Relaxed point defects in Ca6GeO8 (Fm-3m)

Each is one defect in a periodic cell, named by the atoms that it adds and removes. Nearby atoms may have rearranged, and its site needn't be the most stable one. Unless it was free, the lattice is the bulk crystal's, which may come from another functional.

One O vacancy (Ca36Ge6O47, charge +2), relaxed in r2SCAN:
89
Lattice="9.3997 -4.6998 4.6998 9.3997 4.6998 -4.6998 4.6998 9.3997 4.6998" pbc="T T T"
O 9.46 4.698 -2.829
O 11.75 7.015 -2.388
Ca 9.406 7.064 -2.342
Ca 11.766 9.414 -2.329
Ca 11.754 4.7 -2.158
O 9.407 1.968 -0.004
Ca 7.05 2.332 0.002
Ca 11.758 2.33 0.015
Ca 16.406 2.389 -0.004
O 4.677 2.729 0.001
O 14.093 2.744 -0.003
Ge 4.712 4.714 0.005
O 6.677 4.692 -0.001
O 12.113 4.702 0.032
Ge 14.109 4.705 0.016
O 16.07 4.696 -0.01
O 14.096 6.655 -0.003
Ca 7.066 7.026 -0.017
Ca 11.766 7.073 0.023
O 9.406 7.433 -0.006
Ge 9.412 9.393 -0.016
O 11.376 9.398 0.005
O 14.156 12.223 -0.001
O 9.408 -0.006 1.969
O 4.706 4.703 1.964
O 14.106 4.699 1.966
O 9.377 9.396 1.968
O 18.793 9.4 1.953
Ca 7.048 0.002 2.341
Ca 11.759 0.016 2.325
O 7.051 2.345 2.342
Ca 9.404 2.343 2.35
O 11.758 2.347 2.349
O 16.467 2.333 2.337
Ca 7.066 4.674 2.324
Ca 16.451 4.704 2.339
Ca 4.707 7.04 2.333
Ca 18.8 7.039 2.333
O 11.76 11.758 2.339
O 16.447 11.786 2.31
Ca 16.407 -0.005 2.383
Ca 4.711 2.347 2.354
Ca 14.1 2.364 2.357
Ca 11.75 4.702 2.359
Ca 9.411 7.043 2.35
Ca 14.104 7.047 2.354
O 16.458 7.048 2.351
O 7.05 7.085 2.382
O 11.751 7.055 2.352
Ca 11.75 9.394 2.365
Ca 16.458 9.382 2.368
Ca 9.403 11.744 2.353
Ca 14.103 11.73 2.367
O 4.675 -0.002 2.723
O 14.096 0 2.749
O 9.396 4.701 2.742
O 18.817 4.692 2.724
O 14.107 9.402 2.73
O 9.459 -2.826 4.698
Ca 11.753 -2.157 4.7
O 12.123 0.037 4.705
O 14.117 1.974 4.705
Ca 7.051 2.338 4.695
Ca 11.751 2.358 4.693
O 9.406 2.731 4.698
O 7.413 4.665 4.695
Ge 9.409 4.682 4.692
O 11.37 4.708 4.701
O 16.822 4.692 4.66
O 18.797 6.649 4.697
O 9.375 6.674 4.699
Ca 7.053 6.855 4.697
Ca 21.109 7.014 4.702
Ca 11.748 7.057 4.695
Ca 16.458 7.072 4.681
O 14.108 7.428 4.703
O 12.136 9.397 4.7
Ge 14.1 9.397 4.7
O 16.079 9.398 4.699
O 21.379 9.399 4.698
Ge 23.209 9.398 4.699
Ca 16.454 4.697 6.854
Ca 11.705 4.701 7.009
Ca 9.402 7.053 7.044
Ca 14.1 7.067 7.031
O 11.768 2.361 7.064
O 11.762 7.038 7.059
O 16.451 7.01 7.086
O 14.163 4.699 7.527

One O vacancy (Ca36Ge6O47, charge +1, atomic moments summing to 0.4 μB), loosely relaxed in r2SCAN:
89
Lattice="9.3997 -4.6998 4.6998 9.3997 4.6998 -4.6998 4.6998 9.3997 4.6998" pbc="T T T"
O 9.422 4.699 -2.762
O 7.055 2.354 -2.355
O 11.746 7.035 -2.366
Ca 11.753 4.7 -2.262
Ca 11.76 9.407 -2.336
O 9.403 1.967 -0.002
Ca 7.049 2.337 0.002
Ca 11.755 2.336 0.007
Ca 16.423 2.374 -0.002
O 4.692 2.741 -0.001
O 14.096 2.735 -0.001
Ge 4.709 4.706 0.001
O 6.677 4.695 -0.003
O 12.118 4.7 0.004
Ge 14.105 4.702 0.01
O 16.071 4.7 -0.001
O 14.097 6.663 0
Ca 7.061 7.033 -0.01
Ca 11.759 7.065 0.013
O 9.403 7.431 -0.003
Ge 9.408 9.396 -0.009
O 11.377 9.399 0.002
O 14.122 12.16 -0.001
O 9.403 -0.003 1.967
O 4.704 4.699 1.964
O 14.101 4.699 1.967
O 9.392 9.398 1.955
O 18.795 9.397 1.961
Ca 7.048 0.001 2.346
Ca 11.755 0.009 2.332
Ca 4.7 2.339 2.345
O 7.049 2.347 2.346
Ca 9.4 2.345 2.349
O 11.752 2.347 2.348
O 16.456 2.343 2.344
Ca 7.058 4.685 2.332
Ca 11.747 4.7 2.348
Ca 16.449 4.703 2.35
Ca 4.703 7.041 2.339
Ca 18.798 7.044 2.34
O 16.445 11.764 2.332
Ca 16.425 -0.001 2.366
Ca 14.098 2.357 2.352
Ca 18.802 2.359 2.355
Ca 14.101 7.048 2.352
O 16.452 7.049 2.351
O 7.047 7.063 2.361
Ca 9.4 7.052 2.358
O 11.749 7.052 2.351
Ca 11.749 9.396 2.359
Ca 16.455 9.389 2.361
Ca 9.398 11.739 2.358
Ca 14.104 11.737 2.36
O 4.692 -0.002 2.741
O 14.097 -0.001 2.737
O 9.397 4.698 2.734
O 18.807 4.697 2.73
O 14.103 9.4 2.732
O 9.422 -2.76 4.698
Ca 11.751 -2.264 4.7
O 12.124 0.004 4.7
O 14.107 1.967 4.7
Ca 7.047 2.349 4.699
Ca 11.748 2.346 4.694
O 9.401 2.73 4.698
O 7.419 4.694 4.697
Ge 9.406 4.688 4.694
O 11.372 4.698 4.697
O 16.823 4.697 4.693
O 9.392 6.657 4.699
O 18.797 6.66 4.698
Ca 7.053 6.96 4.696
Ca 21.125 7.03 4.699
Ca 11.748 7.051 4.697
Ca 16.455 7.065 4.688
O 14.103 7.431 4.7
O 12.134 9.397 4.7
Ge 14.099 9.399 4.699
O 16.076 9.399 4.698
O 21.479 9.4 4.697
Ge 23.351 9.4 4.698
Ca 11.723 4.7 7.023
Ca 16.451 4.696 6.961
Ca 9.397 7.056 7.04
Ca 14.1 7.06 7.037
O 11.757 2.354 7.054
O 11.754 7.044 7.054
O 16.448 7.032 7.064
O 14.122 4.699 7.459

One Ca vacancy (Ca35Ge6O48, charge -2), loosely relaxed in r2SCAN:
89
Lattice="9.3997 -4.6998 4.6998 9.3997 4.6998 -4.6998 4.6998 9.3997 4.6998" pbc="T T T"
O 9.402 4.564 -2.82
O 11.886 7.051 -2.352
O 7.061 2.348 -2.345
Ca 14.099 2.374 -2.328
Ca 7.163 4.768 -2.348
Ca 11.639 4.776 -2.348
Ca 7.162 7.044 -0.074
Ca 11.638 7.045 -0.079
O 14.104 12.07 -0.062
O 9.403 1.964 -0.011
Ca 7.047 2.358 -0.015
Ca 11.753 2.359 -0.014
O 4.702 2.745 0.001
O 14.1 2.739 -0.005
O 6.698 4.697 -0.002
O 12.106 4.699 -0.001
Ge 14.099 4.699 -0.003
O 16.094 4.701 -0.003
O 14.104 6.658 0.001
Ca 16.45 7.04 0.005
O 11.389 9.418 0.019
Ca 11.752 11.748 -0.004
Ca 16.565 2.353 0.067
O 9.401 7.519 0.133
O 9.401 -0.009 1.96
O 4.702 4.693 1.951
O 14.101 4.703 1.956
O 18.799 9.414 1.968
O 9.404 9.458 2.027
O 11.738 -2.341 2.347
Ca 4.71 2.348 2.347
O 7.077 2.35 2.348
Ca 9.397 2.349 2.346
O 11.719 2.352 2.344
Ca 14.084 2.351 2.347
O 16.311 2.35 2.344
Ca 16.565 4.627 2.343
Ca 21.041 4.631 2.342
Ca 7.047 4.713 2.337
Ca 11.754 4.709 2.338
Ca 4.702 7.017 2.316
O 7.062 7.042 2.346
O 11.749 7.045 2.35
Ca 14.099 7.026 2.323
O 16.451 7.056 2.342
Ca 7.052 9.4 2.348
Ca 11.745 9.395 2.333
Ca 16.451 9.402 2.345
Ca 14.096 11.716 2.306
O 16.448 11.746 2.349
Ca 14.099 -2.319 2.378
Ca 7.05 -0.007 2.357
Ca 11.757 -0.011 2.355
Ca 9.397 7.089 2.381
Ca 18.803 7.081 2.386
O 4.704 -0.004 2.739
O 14.101 0.005 2.739
O 9.402 4.706 2.733
O 14.104 9.383 2.725
O 18.8 4.835 2.813
O 9.402 -2.817 4.559
O 12.103 0.002 4.694
Ge 14.1 0.001 4.695
O 14.101 1.957 4.691
Ca 11.757 2.34 4.708
O 9.401 2.736 4.704
O 7.433 4.699 4.698
Ge 9.401 4.707 4.702
O 11.369 4.7 4.697
O 16.811 4.72 4.716
Ge 18.799 4.722 4.716
O 9.404 6.672 4.714
Ca 11.751 7.048 4.694
Ca 16.456 7.035 4.693
Ca 7.046 7.063 4.699
O 14.098 7.428 4.68
O 6.69 9.378 4.678
O 12.133 9.397 4.697
Ge 14.1 9.393 4.689
O 16.069 9.399 4.694
O 21.51 9.379 4.675
Ca 11.642 -2.346 4.768
O 18.798 6.733 4.755
O 11.74 2.354 7.037
Ca 14.101 7.008 7.012
O 11.75 7.056 7.039
Ca 11.758 4.707 7.06
O 14.099 4.64 7.367
Ge 14.1 4.681 9.377

One Ca vacancy (Ca35Ge6O48, charge -1, atomic moments summing to 0.8 μB), loosely relaxed in r2SCAN:
89
Lattice="9.3997 -4.6998 4.6998 9.3997 4.6998 -4.6998 4.6998 9.3997 4.6998" pbc="T T T"
O 9.4 4.574 -2.832
O 11.886 7.049 -2.352
Ca 4.703 2.384 -2.32
O 7.06 2.351 -2.346
Ca 14.102 2.375 -2.33
Ca 7.129 4.766 -2.349
Ca 11.67 4.766 -2.347
Ca 7.132 7.045 -0.068
Ca 11.669 7.043 -0.071
O 9.401 1.965 -0.009
Ca 7.048 2.355 -0.009
Ca 11.753 2.358 -0.011
O 4.701 2.742 -0.003
O 14.097 2.738 -0.007
O 6.691 4.697 -0.001
O 12.111 4.698 -0.001
Ge 14.101 4.698 -0.003
O 16.092 4.703 -0.006
O 14.101 6.66 0
Ca 16.445 7.045 0.004
Ge 9.401 9.439 0.036
O 11.377 9.418 0.017
O 14.104 12.087 -0.04
Ca 16.529 2.357 0.065
O 9.401 7.529 0.122
O 9.398 -0.005 1.962
O 4.701 4.699 1.954
O 14.099 4.704 1.958
O 9.405 9.439 2.009
O 18.796 9.414 1.971
O 11.744 -2.345 2.348
Ca 4.718 2.346 2.349
O 7.078 2.348 2.349
O 11.728 2.35 2.345
Ca 9.403 2.351 2.345
Ca 14.086 2.353 2.343
O 16.317 2.351 2.347
Ca 16.53 4.632 2.34
Ca 21.07 4.634 2.342
Ca 7.048 4.707 2.34
Ca 11.754 4.705 2.34
Ca 4.703 7.017 2.314
O 7.059 7.043 2.345
O 11.745 7.046 2.349
Ca 14.101 7.027 2.322
O 16.458 7.051 2.345
Ca 7.052 9.398 2.348
Ca 11.753 9.392 2.336
Ca 16.449 9.399 2.345
Ca 14.099 11.7 2.337
O 16.445 11.746 2.349
Ca 7.045 -0.008 2.351
Ca 11.751 -0.009 2.352
Ca 9.397 7.062 2.396
Ca 18.805 7.099 2.356
O 4.702 -0.002 2.737
O 14.098 0.002 2.738
O 9.402 4.706 2.731
O 14.103 9.384 2.723
O 18.8 4.826 2.825
O 9.4 -2.826 4.57
O 12.111 0.003 4.694
Ge 14.101 0 4.696
O 14.099 1.958 4.696
Ca 11.752 2.345 4.704
O 9.398 2.733 4.702
O 7.438 4.702 4.698
Ge 9.402 4.702 4.7
O 11.366 4.703 4.698
O 16.825 4.721 4.715
O 9.404 6.673 4.711
O 18.795 6.713 4.734
Ca 16.446 7.04 4.691
Ca 7.054 7.061 4.703
Ca 11.75 7.05 4.697
Ca 21.149 7.05 4.697
O 14.096 7.425 4.68
O 6.676 9.38 4.678
O 12.138 9.397 4.694
Ge 14.102 9.396 4.694
O 16.066 9.398 4.693
O 21.523 9.381 4.676
Ca 11.67 -2.345 4.763
O 11.744 2.349 7.041
Ca 14.106 7.04 6.995
O 11.759 7.052 7.045
Ca 11.747 4.707 7.056
O 14.096 4.662 7.382
Ge 14.1 4.663 9.357

One Ge vacancy (Ca36Ge5O48, charge -4), loosely relaxed in r2SCAN:
89
Lattice="9.3997 -4.6998 4.6998 9.3997 4.6998 -4.6998 4.6998 9.3997 4.6998" pbc="T T T"
Ca 7.107 4.695 -2.402
Ca 11.695 4.698 -2.414
Ca 9.399 6.992 -2.406
O 11.762 7.055 -2.338
O 9.407 4.697 -2.14
O 9.401 1.945 0.011
Ca 16.503 2.284 -0.001
Ca 7.076 2.384 -0.019
Ca 11.721 2.374 -0.019
O 4.718 2.74 -0.008
O 14.08 2.756 0.003
Ge 4.699 4.696 -0.002
O 6.656 4.703 0.018
O 12.154 4.71 0.025
Ge 14.099 4.699 0.001
O 16.043 4.724 0.011
O 14.093 6.696 0.004
Ca 7.049 7.049 -0.001
Ca 11.702 7.025 -0.024
O 9.391 7.442 0.02
Ge 9.399 9.399 0.001
O 11.356 9.38 -0.005
O 14.108 11.538 0.001
Ca 11.807 11.8 0.002
O 9.398 0.01 1.945
O 18.78 9.395 1.941
O 4.691 4.678 1.955
O 14.106 4.703 1.997
O 9.417 9.406 1.957
Ca 4.68 2.313 2.303
Ca 14.118 2.303 2.314
O 11.745 2.352 2.347
Ca 2.349 4.698 2.349
Ca 11.749 4.698 2.35
Ca 16.496 4.674 2.326
O 7.063 7.035 2.342
Ca 14.098 7.043 2.344
O 16.445 7.051 2.345
Ca 11.776 9.416 2.314
Ca 16.421 9.417 2.325
Ca 9.398 11.748 2.349
Ca 18.797 11.748 2.35
Ca 14.098 11.815 2.283
Ca 7.077 -0.021 2.374
Ca 11.722 -0.022 2.384
O 7.053 2.344 2.353
Ca 9.398 2.354 2.355
O 16.435 2.358 2.357
Ca 7.002 4.72 2.373
O 11.753 7.044 2.353
Ca 4.7 7.104 2.406
Ca 9.38 7.094 2.385
Ca 18.818 7.083 2.395
O 11.741 11.732 2.365
O 16.465 11.732 2.365
O 14.081 -0.009 2.742
O 9.393 4.694 2.702
O 18.807 4.719 2.744
O 4.718 0.002 2.758
O 14.101 9.387 2.754
Ca 11.692 -2.402 4.698
O 9.391 -2.142 4.697
O 12.141 0.017 4.703
O 14.107 1.954 4.679
Ca 7.049 2.348 4.699
Ca 11.796 2.372 4.724
O 9.405 2.7 4.695
O 7.454 4.673 4.688
Ge 9.399 4.697 4.698
O 11.343 4.687 4.674
O 16.841 4.695 4.681
O 9.418 6.64 4.696
O 18.781 6.656 4.706
Ca 11.777 7.024 4.718
Ca 16.422 7.014 4.718
Ca 6.996 7.112 4.7
O 14.097 7.452 4.687
O 7.252 9.399 4.699
O 12.107 9.398 4.7
Ge 14.099 9.398 4.699
O 16.09 9.399 4.699
O 20.947 9.398 4.7
O 14.091 4.7 6.839
O 11.736 2.341 7.038
O 11.73 7.064 7.033
O 16.454 7.062 7.034
Ca 11.803 4.699 7.114
Ca 16.392 4.698 7.1
Ca 14.096 6.982 7.114

One Ge vacancy (Ca36Ge5O48, charge -3, atomic moments summing to 0.8 μB), loosely relaxed in r2SCAN:
89
Lattice="9.3997 -4.6998 4.6998 9.3997 4.6998 -4.6998 4.6998 9.3997 4.6998" pbc="T T T"
Ca 9.4 2.398 -2.399
Ca 7.091 4.697 -2.39
Ca 11.708 4.697 -2.399
Ca 9.398 7.007 -2.389
O 7.043 2.336 -2.338
O 11.76 7.055 -2.341
O 9.404 4.698 -2.148
Ge 9.399 -0.002 0
O 9.401 1.949 0.009
Ca 16.488 2.299 -0.002
Ca 7.07 2.375 -0.013
Ca 11.728 2.366 -0.015
O 4.714 2.739 -0.007
O 14.084 2.749 0.002
Ge 4.699 4.698 -0.002
O 6.658 4.701 0.013
O 12.149 4.707 0.019
Ge 14.099 4.698 0
O 16.048 4.717 0.009
O 14.093 6.689 0.003
Ca 7.049 7.047 -0.001
Ca 11.712 7.031 -0.019
O 9.392 7.44 0.017
Ge 9.399 9.399 0
O 11.358 9.384 -0.004
O 14.104 11.548 -0.001
Ca 11.789 11.786 0.001
O 18.785 9.395 1.948
O 9.397 0.007 1.95
O 4.693 4.681 1.957
O 14.105 4.702 1.99
O 9.413 9.404 1.959
Ca 4.684 2.321 2.314
Ca 14.112 2.313 2.321
O 11.745 2.352 2.347
Ca 2.349 4.698 2.35
Ca 11.749 4.698 2.349
Ca 16.486 4.68 2.331
O 7.061 7.039 2.342
Ca 14.099 7.044 2.345
O 16.445 7.05 2.347
Ca 11.769 9.411 2.323
Ca 16.428 9.411 2.332
Ca 9.399 11.748 2.35
Ca 7.07 -0.015 2.367
Ca 11.728 -0.016 2.376
O 7.051 2.347 2.353
Ca 9.398 2.352 2.354
O 16.436 2.357 2.356
Ca 7.012 4.717 2.367
O 11.751 7.045 2.351
Ca 4.7 7.088 2.388
Ca 9.384 7.083 2.377
Ca 18.812 7.074 2.385
O 16.463 11.735 2.362
O 14.085 -0.008 2.739
O 9.393 4.695 2.709
O 18.805 4.714 2.742
O 4.713 0.001 2.752
O 14.1 9.39 2.75
Ca 11.709 -2.39 4.698
O 9.394 -2.151 4.7
O 12.14 0.012 4.703
O 14.106 1.957 4.682
Ca 7.049 2.348 4.7
Ca 11.786 2.366 4.717
O 9.405 2.707 4.696
O 7.451 4.679 4.69
Ge 9.4 4.698 4.699
O 11.349 4.689 4.68
O 16.839 4.694 4.685
O 9.415 6.646 4.697
O 18.784 6.658 4.706
Ca 11.77 7.031 4.713
Ca 16.427 7.021 4.713
Ca 7.01 7.096 4.699
O 14.097 7.448 4.69
O 7.249 9.399 4.699
O 12.111 9.398 4.699
O 16.087 9.398 4.699
O 20.948 9.397 4.7
O 14.094 4.697 6.847
O 11.737 2.342 7.039
Ca 9.399 7.048 7.049
O 11.735 7.061 7.036
O 16.455 7.06 7.037
Ca 11.79 4.7 7.098
Ca 16.407 4.699 7.089
Ca 14.098 6.998 7.098

One interstitial O atom (Ca36Ge6O49, charge -2), loosely relaxed in r2SCAN:
91
Lattice="9.3997 -4.6998 4.6998 9.3997 4.6998 -4.6998 4.6998 9.3997 4.6998" pbc="T T T"
O 9.478 4.776 -2.975
Ca 14.088 2.356 -2.353
Ca 4.724 2.373 -2.324
O 11.752 2.359 -2.344
Ca 11.716 4.702 -2.34
Ca 9.401 7.008 -2.336
O 11.743 7.043 -2.347
Ca 9.385 2.549 -2.157
Ca 7.243 4.683 -2.159
O 8.803 4.106 -0.594
O 14.104 12.128 -0.052
Ca 16.455 2.315 0.002
Ca 11.718 2.36 -0.005
Ca 7.242 2.547 -0.018
O 4.647 2.734 0.003
O 14.1 2.714 -0.009
O 12.183 4.703 0
Ge 14.111 4.688 -0.01
O 16.066 4.69 -0.011
O 14.11 6.669 -0.009
Ca 7.067 7.01 -0.005
Ca 11.754 7.047 -0.004
O 9.414 7.475 0.003
Ge 9.413 9.404 0.005
O 11.379 9.401 0
Ca 11.779 11.771 0.021
O 9.48 1.723 0.067
O 6.421 4.782 0.078
O 9.396 -0.076 2.021
O 4.615 4.702 2.038
O 14.11 4.685 1.971
O 9.408 9.401 1.971
O 18.784 9.399 1.959
Ca 7.052 0.003 2.313
Ca 11.726 -0.015 2.326
Ca 4.706 2.349 2.306
Ca 14.107 2.308 2.345
O 7.057 2.357 2.349
Ca 9.392 2.367 2.298
O 11.736 2.35 2.335
Ca 7.054 4.701 2.313
Ca 11.745 4.688 2.33
Ca 16.456 4.681 2.341
O 7.054 7.039 2.336
Ca 9.399 7.045 2.341
O 11.748 7.032 2.341
Ca 14.101 7.026 2.332
O 16.448 7.036 2.336
Ca 7.074 9.39 2.323
Ca 16.407 9.41 2.346
O 11.727 11.725 2.324
O 16.459 2.348 2.355
Ca 21.121 4.699 2.366
Ca 18.79 7.052 2.351
Ca 11.775 9.423 2.369
O 4.7 -0.004 2.717
O 14.046 0.004 2.727
O 18.793 4.699 2.718
O 14.106 9.342 2.718
O 9.399 4.706 2.774
O 9.397 -2.669 4.622
O 6.739 9.399 4.618
O 21.521 9.404 4.644
Ca 11.726 -2.367 4.686
O 12.071 0.011 4.706
Ge 13.999 0.009 4.702
O 14.013 2.046 4.693
Ca 7.046 2.348 4.685
Ca 11.712 2.359 4.686
O 9.379 2.725 4.694
O 7.413 4.699 4.695
Ge 9.38 4.704 4.698
O 11.362 4.699 4.695
O 16.83 4.686 4.685
O 9.387 6.676 4.702
O 18.806 6.659 4.693
Ca 11.73 7.037 4.691
Ca 16.474 7.021 4.696
Ca 7.008 7.053 4.702
O 14.107 7.367 4.689
O 12.127 9.344 4.699
Ge 14.106 9.302 4.697
O 16.142 9.316 4.692
Ca 14.086 2.332 7.024
O 11.726 2.354 7.04
Ca 11.736 4.693 7.034
O 11.733 7.038 7.036
Ca 14.096 7.037 7.035
O 16.453 7.036 7.034
O 14.106 4.698 7.372
Ge 14.106 4.701 9.304

One interstitial O atom (Ca36Ge6O49, charge -1, atomic moments summing to 0.9 μB), loosely relaxed in r2SCAN:
91
Lattice="9.3997 -4.6998 4.6998 9.3997 4.6998 -4.6998 4.6998 9.3997 4.6998" pbc="T T T"
O 9.471 4.717 -2.858
O 11.747 2.354 -2.351
Ca 11.779 4.7 -2.38
O 11.747 7.038 -2.355
Ca 4.705 2.358 -2.341
Ca 9.38 2.45 -2.256
Ca 7.138 4.688 -2.253
Ca 9.407 7.006 -2.337
O 8.515 4.323 -0.378
O 9.472 1.843 0.012
Ca 11.778 2.323 -0.006
Ca 16.462 2.325 -0.001
Ca 7.137 2.45 -0.014
O 4.66 2.731 -0.005
O 14.114 2.717 -0.008
O 12.152 4.685 -0.017
Ge 14.109 4.69 -0.01
O 16.07 4.69 -0.012
O 14.105 6.661 -0.012
Ca 7.087 6.997 -0.005
Ca 11.755 7.041 -0.01
O 9.418 7.466 0
Ge 9.41 9.398 -0.002
O 11.38 9.401 -0.005
Ca 11.768 11.755 0.005
O 14.104 12.115 -0.021
O 6.459 4.768 0.066
O 9.403 -0.037 1.976
O 4.626 4.696 2
O 14.104 4.689 1.961
O 9.406 9.402 1.969
O 18.794 9.396 1.96
Ca 7.06 0.002 2.325
Ca 11.732 -0.014 2.328
O 11.747 2.348 2.333
O 16.459 2.34 2.349
Ca 4.705 2.363 2.325
O 7.059 2.352 2.339
Ca 9.406 2.366 2.302
Ca 7.082 4.699 2.297
Ca 11.751 4.691 2.336
Ca 16.457 4.682 2.342
Ca 4.699 7.024 2.325
O 7.062 7.037 2.336
Ca 9.409 7.047 2.343
O 11.756 7.039 2.34
Ca 14.105 7.039 2.332
O 16.451 7.039 2.336
Ca 18.798 7.048 2.348
Ca 7.059 9.385 2.325
Ca 16.426 9.401 2.334
O 11.735 11.731 2.33
Ca 14.108 2.327 2.36
Ca 21.12 4.696 2.355
Ca 11.767 9.408 2.351
O 4.715 -0.006 2.718
O 14.058 -0.002 2.724
O 18.794 4.693 2.719
O 14.108 9.381 2.71
O 9.413 4.704 2.767
O 6.71 9.391 4.645
O 9.405 -2.718 4.662
Ca 11.733 -2.368 4.685
O 12.076 -0.002 4.692
Ge 14 0.006 4.699
O 14.025 2.007 4.693
Ca 7.053 2.346 4.682
Ca 11.717 2.356 4.69
O 9.388 2.726 4.692
O 7.428 4.696 4.686
Ge 9.398 4.701 4.696
O 11.377 4.702 4.704
O 16.832 4.681 4.687
O 9.398 6.677 4.701
O 18.802 6.658 4.693
Ca 7.025 7.037 4.687
Ca 11.748 7.047 4.69
Ca 16.459 7.025 4.693
O 14.104 7.406 4.683
O 16.113 9.343 4.685
O 12.141 9.391 4.691
Ge 14.115 9.362 4.686
O 21.536 9.394 4.691
O 11.737 2.352 7.044
Ca 11.75 4.692 7.048
Ca 9.403 7.043 7.039
O 11.748 7.043 7.039
Ca 14.101 7.036 7.037
O 16.448 7.036 7.035
O 14.102 4.686 7.408
Ge 14.113 4.688 9.359

One interstitial Ca atom (Ca37Ge6O48, charge +2), loosely relaxed in r2SCAN:
91
Lattice="9.3997 -4.6998 4.6998 9.3997 4.6998 -4.6998 4.6998 9.3997 4.6998" pbc="T T T"
O 9.408 4.704 -2.389
Ca 11.77 4.7 -2.373
O 11.766 7.069 -2.369
Ca 14.098 2.354 -2.345
O 1.93 -0.001 0.002
O 7.479 0.006 -0.004
O 16.882 0.002 0.006
Ca 7.044 2.342 -0.002
O 9.409 2.346 -0.001
Ca 11.768 2.331 -0.005
Ca 16.455 2.349 0.003
O 4.707 2.78 -0.004
O 14.093 2.771 -0.004
O 7.048 4.703 -0.001
Ca 9.415 4.705 0.001
O 11.841 4.703 -0.001
Ge 14.184 4.7 -0.005
O 16.117 4.698 -0.005
O 14.095 6.631 -0.005
O 9.408 7.083 -0.002
Ca 11.772 7.074 -0.001
O 11.329 9.399 -0.001
O 14.102 12.173 0.004
O 9.4 0.003 1.912
O 4.706 4.7 1.918
O 14.096 4.699 1.924
O 9.404 9.396 1.925
O 18.799 9.4 2.015
O 7.053 -2.35 2.349
Ca 7.054 0.003 2.344
Ca 11.74 0.002 2.34
Ca 16.441 0.003 2.339
Ca 4.701 2.348 2.346
Ca 14.102 2.351 2.345
O 16.435 2.368 2.332
Ca 18.801 2.367 2.332
Ca 16.458 4.697 2.345
Ca 14.099 7.036 2.336
O 16.453 7.051 2.349
Ca 18.8 7.055 2.346
Ca 7.058 9.396 2.338
Ca 11.754 9.403 2.348
Ca 16.447 9.402 2.35
O 11.735 11.736 2.33
Ca 14.103 11.74 2.338
O 16.468 11.731 2.329
Ca 14.105 -2.338 2.354
O 7.035 2.334 2.363
Ca 9.4 2.332 2.359
O 11.766 2.332 2.362
Ca 7.037 4.701 2.357
O 9.408 4.702 2.41
Ca 11.776 4.7 2.369
Ca 21.14 4.701 2.353
O 7.034 7.068 2.361
Ca 9.401 7.068 2.361
O 11.768 7.067 2.366
O 4.693 0 2.765
O 14.106 0.001 2.777
O 18.803 4.695 2.78
O 14.102 9.405 2.773
O 9.403 -2.779 4.704
Ca 11.741 -2.356 4.7
O 12.059 0.001 4.695
Ge 13.973 0.001 4.697
O 14.106 1.92 4.696
Ca 7.058 2.349 4.694
Ca 11.739 2.357 4.692
Ca 16.439 2.361 4.695
O 9.399 2.778 4.687
O 7.471 4.7 4.686
O 11.324 4.7 4.691
O 16.884 4.693 4.696
Ge 18.805 4.816 4.702
O 9.401 6.631 4.688
O 18.802 6.734 4.698
Ca 7.051 7.048 4.695
Ca 11.744 7.038 4.697
Ca 16.453 7.046 4.697
Ca 21.158 7.063 4.701
O 14.101 7.361 4.695
Ge 14.098 9.273 4.693
O 16.019 9.402 4.695
Ge 9.396 4.704 4.788
Ca 14.102 2.344 7.036
O 11.749 2.354 7.045
Ca 11.748 4.702 7.047
Ca 14.099 7.043 7.046
O 16.45 7.05 7.046
O 14.102 4.698 7.37
Ge 14.105 4.697 9.29

One interstitial Ca atom (Ca37Ge6O48, charge +3, atomic moments summing to 0.9 μB), loosely relaxed in r2SCAN:
91
Lattice="9.3997 -4.6998 4.6998 9.3997 4.6998 -4.6998 4.6998 9.3997 4.6998" pbc="T T T"
O 9.407 4.702 -2.37
Ca 11.769 4.697 -2.382
O 11.771 7.066 -2.368
Ca 14.1 2.351 -2.348
O 1.925 -0.001 0
O 7.482 0.004 -0.005
O 16.888 0 0.004
Ca 7.043 2.326 -0.005
Ca 11.767 2.322 -0.008
Ca 16.471 2.338 0
O 9.406 2.354 -0.002
O 4.705 2.796 -0.003
O 14.094 2.789 -0.003
O 7.119 4.702 -0.001
Ca 9.427 4.707 0.003
O 11.761 4.702 0
Ge 14.272 4.7 -0.004
O 16.166 4.698 -0.004
O 14.097 6.613 -0.004
O 9.408 7.073 0.001
Ca 11.771 7.083 -0.001
O 11.327 9.4 0
O 14.102 12.173 0.001
O 9.398 0.003 1.906
O 4.704 4.7 1.9
O 14.097 4.699 1.907
O 9.404 9.401 1.924
O 18.798 9.403 2.021
O 11.751 -2.347 2.348
Ca 7.068 0.001 2.335
Ca 11.725 0.001 2.33
Ca 16.443 -0.001 2.324
Ca 14.103 2.35 2.347
Ca 4.702 2.35 2.346
O 16.434 2.364 2.333
Ca 18.804 2.364 2.335
Ca 14.101 7.041 2.342
O 16.452 7.047 2.345
Ca 7.061 9.394 2.335
Ca 11.752 9.402 2.348
O 11.735 11.74 2.336
Ca 14.104 11.734 2.333
O 16.469 11.737 2.333
O 7.052 -2.348 2.35
Ca 14.104 -2.341 2.351
O 7.033 2.336 2.359
Ca 9.4 2.336 2.359
O 11.771 2.334 2.36
Ca 7.038 4.703 2.373
O 9.406 4.704 2.393
Ca 11.773 4.702 2.379
Ca 16.473 4.697 2.357
Ca 21.127 4.701 2.363
O 7.034 7.062 2.356
Ca 9.403 7.074 2.368
O 11.77 7.063 2.359
Ca 18.801 7.062 2.354
Ca 16.443 9.404 2.354
O 4.695 0 2.785
O 14.105 0.001 2.795
O 18.803 4.697 2.785
O 14.1 9.402 2.773
O 9.403 -2.787 4.702
Ca 11.728 -2.365 4.697
O 12.01 0.001 4.695
Ge 13.887 -0.001 4.697
O 14.106 1.901 4.696
Ca 7.07 2.36 4.694
Ca 11.724 2.367 4.693
Ca 16.442 2.376 4.698
O 9.398 2.786 4.689
O 7.474 4.702 4.689
O 11.318 4.702 4.692
O 16.889 4.694 4.698
Ge 18.808 4.829 4.706
O 9.399 6.632 4.692
O 18.802 6.739 4.7
Ca 7.051 7.049 4.694
Ca 11.74 7.038 4.693
Ca 16.452 7.047 4.696
Ca 21.159 7.064 4.701
O 14.099 7.356 4.693
Ge 14.096 9.26 4.687
O 16.013 9.402 4.694
Ge 9.395 4.711 4.805
O 11.751 2.35 7.042
Ca 14.103 2.348 7.039
Ca 11.748 4.701 7.046
Ca 14.1 7.038 7.038
O 14.102 4.696 7.36
Ge 14.106 4.691 9.269
